Relaxed surfaces of Hf3IrC2 (P63/mmc)

Miller indices refer to the conventional cell with roughly a = 3.3 Å, c = 18.4 Å. A slab's termination, or an adsorbate's site, needn't be the most stable one. Unless it was free, the lattice is the bulk crystal's, which may come from another functional.

A (10-10) slab (16 C, 24 Hf and 8 Ir atoms), relaxed in r2SCAN with the first 24 atoms held:
48
Lattice="3.2471 0 0 0 18.868 0 0 0 29.0605" pbc="T T F"
C 1.624 1.38 12.187
C 1.624 8.054 12.187
Hf 1.624 12.07 12.187
Hf 1.624 16.232 12.187
Hf 0 0 13.124
Ir 0 4.717 13.124
Hf 0 9.434 13.124
Ir 0 14.151 13.124
Hf 1.624 2.636 14.062
Hf 1.624 6.798 14.062
C 1.624 10.814 14.062
C 1.624 17.488 14.062
C 0 1.38 14.999
C 0 8.054 14.999
Hf 0 12.07 14.999
Hf 0 16.232 14.999
Hf 1.624 0 15.936
Ir 1.624 4.717 15.936
Hf 1.624 9.434 15.936
Ir 1.624 14.151 15.936
Hf 0 2.636 16.874
Hf 0 6.798 16.874
C 0 10.814 16.874
C 0 17.488 16.874
Hf 1.624 2.581 8.542
Ir 0 4.717 8.465
Hf 1.624 6.853 8.542
C 0 1.312 9.342
C 0 8.122 9.342
Hf 1.624 0.002 10.394
Hf 1.624 9.432 10.394
Ir 1.624 4.717 10.563
C 0 10.815 11.232
C 0 17.487 11.232
Hf 0 2.623 11.265
Hf 0 6.811 11.265
C 1.624 1.381 17.829
C 1.624 8.053 17.829
Hf 1.624 12.058 17.796
Hf 1.624 16.245 17.796
Ir 0 14.151 18.497
Hf 0 9.436 18.666
Hf 0 18.866 18.666
C 1.624 10.746 19.719
C 1.624 17.556 19.719
Hf 0 12.015 20.518
Hf 0 16.287 20.518
Ir 1.624 14.151 20.596

A (20-21) slab (32 C, 48 Hf and 16 Ir atoms), relaxed in r2SCAN with the first 54 atoms held:
96
Lattice="3.2471 0 0 1.6236 37.8407 0 0 0 30.0354" pbc="T T F"
C 1.624 1.027 11.926
Hf 1.624 28.015 12.057
C 3.247 17.161 12.188
C 1.624 7.684 12.422
Ir 1.624 32.719 12.408
Hf 3.247 21.166 12.487
Hf 1.624 11.688 12.72
Hf 3.247 25.317 12.796
Hf 1.624 37.423 12.758
Hf 1.624 15.839 13.03
Ir 3.247 4.286 13.109
C 3.247 29.321 13.094
C 1.624 19.843 13.328
Hf 3.247 8.99 13.459
C 3.247 35.977 13.59
Ir 3.247 13.694 13.81
C 1.624 26.5 13.824
Hf 1.624 2.141 13.889
Hf 1.624 30.504 14.122
Hf 1.624 6.292 14.198
Hf 3.247 18.398 14.16
Hf 1.624 34.655 14.432
C 1.624 10.296 14.496
Ir 3.247 23.102 14.511
C 3.247 0.818 14.73
Hf 3.247 27.806 14.861
C 1.624 16.953 14.993
C 3.247 7.475 15.226
Ir 3.247 32.51 15.212
Hf 1.624 20.957 15.291
Hf 3.247 11.479 15.525
Hf 1.624 25.108 15.6
Hf 3.247 37.214 15.562
Hf 3.247 15.63 15.834
Ir 1.624 4.077 15.913
C 1.624 29.112 15.899
C 3.247 19.634 16.132
Hf 1.624 8.781 16.263
C 1.624 35.768 16.395
Ir 1.624 13.485 16.614
C 3.247 26.291 16.628
Hf 3.247 1.932 16.693
Hf 3.247 30.295 16.927
Hf 3.247 6.083 17.002
Hf 1.624 18.189 16.965
Hf 3.247 34.446 17.236
C 3.247 10.087 17.301
Ir 1.624 22.893 17.315
C 1.624 0.609 17.534
Hf 1.624 27.597 17.666
C 3.247 16.744 17.797
C 1.624 7.266 18.031
Ir 1.624 32.301 18.016
Hf 3.247 20.748 18.095
Hf 1.624 2.479 8.38
Ir 3.247 4.619 8.46
Hf 1.624 6.748 8.7
C 3.247 1.153 9.085
C 3.247 7.956 9.588
Hf 1.624 21.298 9.767
Ir 3.247 23.434 9.845
Hf 3.247 37.608 10.043
Hf 1.624 25.552 10.07
C 3.247 19.977 10.479
Ir 1.624 4.474 10.551
Hf 1.624 9.189 10.736
C 1.624 36.155 10.774
C 3.247 26.778 10.957
Hf 3.247 2.331 11.095
Hf 3.247 6.509 11.412
Hf 1.624 18.603 11.442
Hf 3.247 34.835 11.635
C 3.247 10.507 11.674
Ir 1.624 23.291 11.936
Hf 1.624 11.26 18.311
Hf 1.624 37.001 18.284
Hf 3.247 24.909 18.462
Hf 1.624 15.433 18.623
C 3.247 28.825 18.691
Hf 3.247 8.581 18.982
C 1.624 19.426 18.954
Ir 3.247 13.294 19.171
C 3.247 35.632 19.234
C 1.624 26.109 19.514
Hf 1.624 30.081 19.621
Hf 3.247 17.984 19.686
Hf 1.624 34.312 19.987
C 1.624 9.805 20.132
Hf 3.247 27.441 20.417
Ir 3.247 32.097 20.359
C 1.624 16.598 20.64
Hf 3.247 11.013 21.023
Ir 1.624 13.136 21.264
Hf 3.247 15.273 21.341
C 1.624 28.813 21.565
Hf 3.247 30.074 22.208

A (10-11) slab (16 C, 24 Hf and 8 Ir atoms), relaxed in r2SCAN with the first 24 atoms held:
48
Lattice="3.2471 0 0 1.6236 19.0764 0 0 0 29.0636" pbc="T T F"
C 3.247 10.143 12.107
Hf 1.624 18.247 12.367
C 1.624 7.276 12.628
Ir 3.247 3.836 13.063
C 3.247 16.745 13.091
Hf 1.624 11.247 13.219
Hf 1.624 1.64 13.683
Hf 3.247 8.502 13.758
Hf 1.624 15.364 13.833
Hf 1.624 5.757 14.297
C 3.247 0.259 14.425
Ir 3.247 13.167 14.453
C 1.624 9.728 14.889
Hf 3.247 17.833 15.149
C 3.247 6.861 15.409
Ir 1.624 3.422 15.844
C 1.624 16.33 15.873
Hf 3.247 10.832 16.001
Hf 3.247 1.225 16.464
Hf 1.624 8.087 16.539
Hf 3.247 14.95 16.614
Hf 3.247 5.342 17.078
Ir 1.624 12.753 17.235
C 3.247 18.921 17.206
Hf 1.624 2.379 8.22
Ir 3.247 4.504 8.475
C 3.247 0.998 8.808
Hf 1.624 6.609 8.854
Hf 3.247 18.612 9.646
C 3.247 7.752 9.827
C 1.624 17.122 10.285
Ir 1.624 4.186 10.548
Hf 3.247 2 10.905
Hf 1.624 8.907 11.059
Hf 3.247 15.772 11.071
Hf 3.247 6.181 11.536
C 1.624 0.589 11.614
Ir 1.624 13.698 11.917
C 3.247 9.232 17.653
Hf 1.624 17.421 17.849
C 1.624 6.461 18.249
Hf 1.624 10.413 18.674
C 3.247 15.981 18.698
Hf 3.247 7.707 19.257
Hf 1.624 14.609 19.347
Ir 3.247 12.367 19.562
C 1.624 8.994 20.513
Hf 3.247 10.199 21.25

A (0001) slab (4 C, 6 Hf and 2 Ir atoms), relaxed in r2SCAN with the first 5 atoms held:
12
Lattice="3.2471 0 0 -1.6236 2.8121 0 0 0 31.7866" pbc="T T F"
Hf 0 0 12.217
C 0 1.875 13.597
Hf 1.624 0.937 14.853
Ir 0 0 16.934
Hf 1.624 0.937 19.015
Ir 0 0 7.614
Hf 0 1.875 9.558
C 1.624 0.937 10.857
C 0 1.875 20.262
Hf 0 0 21.64
C 1.624 0.937 23.044
Hf 0 1.875 24.224
